Relaxed structures from a DFT study of these cases:
- Ta (Im-3m)
- pseudomorphic Ta on bare WC(0001), ending in W

They can include metastable forms and reference structures, such as a clean host or a free molecule. Learned potentials proposed many of the starting structures, and made any amorphous part.

Whole layers (C3TaW4, net moment 0.3 μB), relaxed in r2SCAN+rVV10 with the first 3 atoms held:
8
Lattice="2.5176 1.4536 0 -2.5176 1.4536 0 0 0 30.5" pbc="T T F"
W 0 0 2
C -0.839 1.454 3.416
W 0 0 4.833
C -0.839 1.454 6.253
W 0 0 7.668
C -0.839 1.454 9.103
W 0 0 10.481
Ta -0.839 1.453 12.961

Whole layers (C3TaW4, net moment 0.5 μB), relaxed in r2SCAN+rVV10 with the first 3 atoms held:
8
Lattice="2.5176 1.4536 0 -2.5176 1.4536 0 0 0 30.5" pbc="T T F"
W 0 0 2
C -0.839 1.454 3.416
W 0 0 4.833
C -0.839 1.454 6.255
W 0 0 7.667
C -0.839 1.454 9.108
W 0 0 10.484
Ta 0.839 1.454 12.937

Whole layers (C3TaW4, net moment 0.3 μB), relaxed in r2SCAN+rVV10 with the first 3 atoms held:
8
Lattice="2.5176 1.4536 0 -2.5176 1.4536 0 0 0 30.5" pbc="T T F"
W 0 0 2
C -0.839 1.454 3.416
W 0 0 4.833
C -0.839 1.453 6.252
W 0 0.001 7.668
C -0.837 1.458 9.1
W -0.002 2.903 10.482
Ta -0.702 1.691 12.936

Whole layers (C3TaW4), relaxed in r2SCAN+rVV10 with the first 3 atoms held:
8
Lattice="2.5176 1.4536 0 -2.5176 1.4536 0 0 0 30.5" pbc="T T F"
W 0 0 2
C -0.839 1.454 3.416
W 0 0 4.833
C -0.84 1.454 6.253
W 2.517 1.454 7.669
C -0.839 1.454 9.095
W -2.506 1.454 10.495
Ta -0.022 1.454 12.832

Whole layers (C3TaW4), relaxed in PBEsol with the first 3 atoms held:
8
Lattice="2.5176 1.4536 0 -2.5176 1.4536 0 0 0 30.5" pbc="T T F"
W 0 0 2
C -0.839 1.454 3.416
W 0 0 4.833
C -0.84 1.454 6.248
W -0.001 0 7.66
C -0.838 1.454 9.081
W -2.507 1.454 10.478
Ta -0.029 1.454 12.808

Whole layers (C3TaW4), relaxed in rev-vdW-DF2 with the first 3 atoms held:
8
Lattice="2.5176 1.4536 0 -2.5176 1.4536 0 0 0 30.5" pbc="T T F"
W 0 0 2
C -0.839 1.454 3.416
W 0 0 4.833
C -0.839 1.454 6.259
W 0 0 7.682
C -0.838 1.454 9.114
W -2.506 1.454 10.522
Ta -0.033 1.454 12.873

Whole layers (C3TaW4), relaxed in RPBE with the first 3 atoms held:
8
Lattice="2.5176 1.4536 0 -2.5176 1.4536 0 0 0 30.5" pbc="T T F"
W 0 0 2
C -0.839 1.454 3.416
W 0 0 4.833
C -0.84 1.454 6.272
W 2.517 1.454 7.703
C -0.839 1.454 9.147
W -2.508 1.454 10.562
Ta -0.047 1.453 12.952

Whole layers (C3Ta2W4), relaxed in r2SCAN+rVV10 with the first 3 atoms held:
9
Lattice="2.5176 1.4536 0 -2.5176 1.4536 0 0 0 30.5" pbc="T T F"
W 0 0 2
C -0.839 1.454 3.416
W 0 0 4.833
C -0.84 1.453 6.254
W 0 2.906 7.667
C -0.835 1.45 9.1
W -2.505 1.446 10.489
Ta 0.019 1.436 12.907
Ta 1.27 2.165 15.308

Whole layers (C3Ta2W4), relaxed in r2SCAN+rVV10 with the first 3 atoms held:
9
Lattice="2.5176 1.4536 0 -2.5176 1.4536 0 0 0 30.5" pbc="T T F"
W 0 0 2
C -0.839 1.454 3.416
W 0 0 4.833
C -0.839 1.453 6.251
W 0.001 2.906 7.668
C -0.839 1.453 9.095
W -0.001 0.002 10.489
Ta -1.251 2.166 12.883
Ta 0.018 2.877 15.248

Whole layers (C3Ta2W4), relaxed in r2SCAN+rVV10 with the first 3 atoms held:
9
Lattice="2.5176 1.4536 0 -2.5176 1.4536 0 0 0 30.5" pbc="T T F"
W 0 0 2
C -0.839 1.454 3.416
W 0 0 4.833
C -0.839 1.453 6.254
W 0.001 0.001 7.667
C -0.838 1.459 9.1
W 0 0.015 10.489
Ta 1.267 0.749 12.907
Ta 0.012 1.468 15.308

Whole layers (C3Ta2W4), relaxed in r2SCAN+rVV10 with the first 3 atoms held:
9
Lattice="2.5176 1.4536 0 -2.5176 1.4536 0 0 0 30.5" pbc="T T F"
W 0 0 2
C -0.839 1.454 3.416
W 0 0 4.833
C -0.839 1.454 6.251
W 0.001 0.001 7.668
C -0.839 1.454 9.095
W -0.001 2.905 10.489
Ta -1.25 0.742 12.883
Ta 0.019 0.032 15.248

Whole layers (C3Ta2W4, net moment 0.6 μB), relaxed in r2SCAN+rVV10 with the first 3 atoms held:
9
Lattice="2.5176 1.4536 0 -2.5176 1.4536 0 0 0 30.5" pbc="T T F"
W 0 0 2
C -0.839 1.454 3.416
W 0 0 4.833
C -0.839 1.454 6.253
W 0 0 7.668
C -0.84 1.452 9.099
W -0.006 2.897 10.49
Ta -1.243 0.753 12.899
Ta -0.578 1.906 15.371

Whole layers (C3Ta2W4), relaxed in r2SCAN+rVV10 with the first 3 atoms held:
9
Lattice="2.5176 1.4536 0 -2.5176 1.4536 0 0 0 30.5" pbc="T T F"
W 0 0 2
C -0.839 1.454 3.416
W 0 0 4.833
C -0.84 1.454 6.254
W 0 0.001 7.667
C -0.835 1.457 9.1
W 0.012 0.007 10.489
Ta 0.016 1.472 12.907
Ta 1.266 0.743 15.308

Whole layers (C3Ta2W4), relaxed in r2SCAN+rVV10 with the first 3 atoms held:
9
Lattice="2.5176 1.4536 0 -2.5176 1.4536 0 0 0 30.5" pbc="T T F"
W 0 0 2
C -0.839 1.454 3.416
W 0 0 4.833
C -0.839 1.454 6.254
W -2.517 1.453 7.667
C -0.838 1.448 9.1
W 0 2.893 10.489
Ta 1.267 2.156 12.907
Ta 0.013 1.437 15.308

Whole layers (C3Ta2W4), relaxed in r2SCAN+rVV10 with the first 3 atoms held:
9
Lattice="2.5176 1.4536 0 -2.5176 1.4536 0 0 0 30.5" pbc="T T F"
W 0 0 2
C -0.839 1.454 3.416
W 0 0 4.833
C -0.84 1.454 6.251
W 2.516 1.454 7.668
C -0.84 1.454 9.095
W -2.515 1.454 10.489
Ta -0.016 1.453 12.883
Ta 2.483 1.453 15.247

Whole layers (C3Ta2W4), relaxed in PBEsol with the first 3 atoms held:
9
Lattice="2.5176 1.4536 0 -2.5176 1.4536 0 0 0 30.5" pbc="T T F"
W 0 0 2
C -0.839 1.454 3.416
W 0 0 4.833
C -0.84 1.454 6.246
W 2.516 1.454 7.66
C -0.84 1.454 9.082
W -2.516 1.454 10.471
Ta -0.027 1.454 12.855
Ta 2.471 1.454 15.195

Whole layers (C3Ta2W4), relaxed in rev-vdW-DF2 with the first 3 atoms held:
9
Lattice="2.5176 1.4536 0 -2.5176 1.4536 0 0 0 30.5" pbc="T T F"
W 0 0 2
C -0.839 1.454 3.416
W 0 0 4.833
C -0.84 1.454 6.258
W 2.516 1.454 7.682
C -0.841 1.454 9.114
W -2.516 1.454 10.516
Ta -0.03 1.454 12.922
Ta 2.468 1.454 15.291

Whole layers (C3Ta2W4), relaxed in RPBE with the first 3 atoms held:
9
Lattice="2.5176 1.4536 0 -2.5176 1.4536 0 0 0 30.5" pbc="T T F"
W 0 0 2
C -0.839 1.454 3.416
W 0 0 4.833
C -0.84 1.454 6.271
W 2.516 1.453 7.704
C -0.84 1.453 9.149
W -2.515 1.453 10.558
Ta -0.047 1.454 13.006
Ta 2.449 1.454 15.427

Whole layers (C3Ta3W4), relaxed in r2SCAN+rVV10 with the first 3 atoms held:
10
Lattice="2.5176 1.4536 0 -2.5176 1.4536 0 0 0 30.5" pbc="T T F"
W 0 0 2
C -0.839 1.454 3.416
W 0 0 4.833
C -0.84 1.454 6.251
W 2.516 1.454 7.669
C -0.839 1.454 9.096
W -2.516 1.454 10.49
Ta -0.014 1.454 12.886
Ta 2.495 1.452 15.324
Ta -0.022 1.451 17.704

Whole layers (C3Ta3W4), relaxed in r2SCAN+rVV10 with the first 3 atoms held:
10
Lattice="2.5176 1.4536 0 -2.5176 1.4536 0 0 0 30.5" pbc="T T F"
W 0 0 2
C -0.839 1.454 3.416
W 0 0 4.833
C -0.84 1.454 6.252
W 2.517 1.453 7.669
C -0.838 1.453 9.096
W -2.512 1.453 10.49
Ta -0.007 1.455 12.88
Ta 2.508 1.457 15.331
Ta 1.245 0.733 17.731

Whole layers (C3Ta3W4), relaxed in r2SCAN+rVV10 with the first 3 atoms held:
10
Lattice="2.5176 1.4536 0 -2.5176 1.4536 0 0 0 30.5" pbc="T T F"
W 0 0 2
C -0.839 1.454 3.416
W 0 0 4.833
C -0.839 1.454 6.253
W 0 2.906 7.668
C -0.835 1.451 9.098
W -2.505 1.448 10.488
Ta 0.008 1.432 12.905
Ta 1.243 2.147 15.386
Ta -1.276 2.141 17.787

Whole layers (C3Ta3W4), relaxed in r2SCAN+rVV10 with the first 3 atoms held:
10
Lattice="2.5176 1.4536 0 -2.5176 1.4536 0 0 0 30.5" pbc="T T F"
W 0 0 2
C -0.839 1.454 3.416
W 0 0 4.833
C -0.84 1.453 6.253
W 0 2.905 7.668
C -0.834 1.449 9.099
W 0.013 2.898 10.489
Ta 0.027 1.433 12.902
Ta 1.279 2.151 15.364
Ta 0.025 1.426 17.735

Whole layers (C3Ta3W4), relaxed in r2SCAN+rVV10 with the first 3 atoms held:
10
Lattice="2.5176 1.4536 0 -2.5176 1.4536 0 0 0 30.5" pbc="T T F"
W 0 0 2
C -0.839 1.454 3.416
W 0 0 4.833
C -0.839 1.454 6.253
W -0.001 0 7.667
C -0.844 1.451 9.099
W -0.011 2.898 10.488
Ta 1.218 2.159 12.904
Ta 1.229 0.735 15.38
Ta 2.489 1.458 17.78

Whole layers (C3Ta3W4), relaxed in r2SCAN+rVV10 with the first 3 atoms held:
10
Lattice="2.5176 1.4536 0 -2.5176 1.4536 0 0 0 30.5" pbc="T T F"
W 0 0 2
C -0.839 1.454 3.416
W 0 0 4.833
C -0.839 1.454 6.253
W -2.517 1.453 7.667
C -0.839 1.448 9.099
W -0.002 2.893 10.488
Ta 1.26 2.135 12.904
Ta 0.023 1.432 15.38
Ta 0.018 2.887 17.78

Whole layers (C3Ta3W4), relaxed in r2SCAN+rVV10 with the first 3 atoms held:
10
Lattice="2.5176 1.4536 0 -2.5176 1.4536 0 0 0 30.5" pbc="T T F"
W 0 0 2
C -0.839 1.454 3.416
W 0 0 4.833
C -0.839 1.454 6.253
W -2.517 1.453 7.668
C -0.838 1.449 9.098
W -0.001 2.894 10.488
Ta 1.275 2.161 12.905
Ta 0.04 1.452 15.386
Ta -1.213 2.173 17.787

Whole layers (C3Ta3W4), relaxed in PBEsol with the first 3 atoms held:
10
Lattice="2.5176 1.4536 0 -2.5176 1.4536 0 0 0 30.5" pbc="T T F"
W 0 0 2
C -0.839 1.454 3.416
W 0 0 4.833
C -0.84 1.454 6.246
W 2.516 1.454 7.66
C -0.839 1.453 9.083
W -2.516 1.454 10.472
Ta -0.021 1.453 12.86
Ta 2.488 1.454 15.276
Ta -0.029 1.454 17.631

Whole layers (C3Ta3W4), relaxed in rev-vdW-DF2 with the first 3 atoms held:
10
Lattice="2.5176 1.4536 0 -2.5176 1.4536 0 0 0 30.5" pbc="T T F"
W 0 0 2
C -0.839 1.454 3.416
W 0 0 4.833
C -0.84 1.454 6.258
W 2.516 1.454 7.682
C -0.84 1.454 9.115
W -2.517 1.454 10.517
Ta -0.025 1.454 12.928
Ta 2.484 1.454 15.371
Ta -0.032 1.454 17.756

Whole layers (C3Ta3W4), relaxed in RPBE with the first 3 atoms held:
10
Lattice="2.5176 1.4536 0 -2.5176 1.4536 0 0 0 30.5" pbc="T T F"
W 0 0 2
C -0.839 1.454 3.416
W 0 0 4.833
C -0.84 1.453 6.27
W 2.516 1.453 7.704
C -0.84 1.453 9.149
W -2.515 1.453 10.558
Ta -0.04 1.453 13.009
Ta 2.466 1.455 15.507
Ta -0.051 1.454 17.94
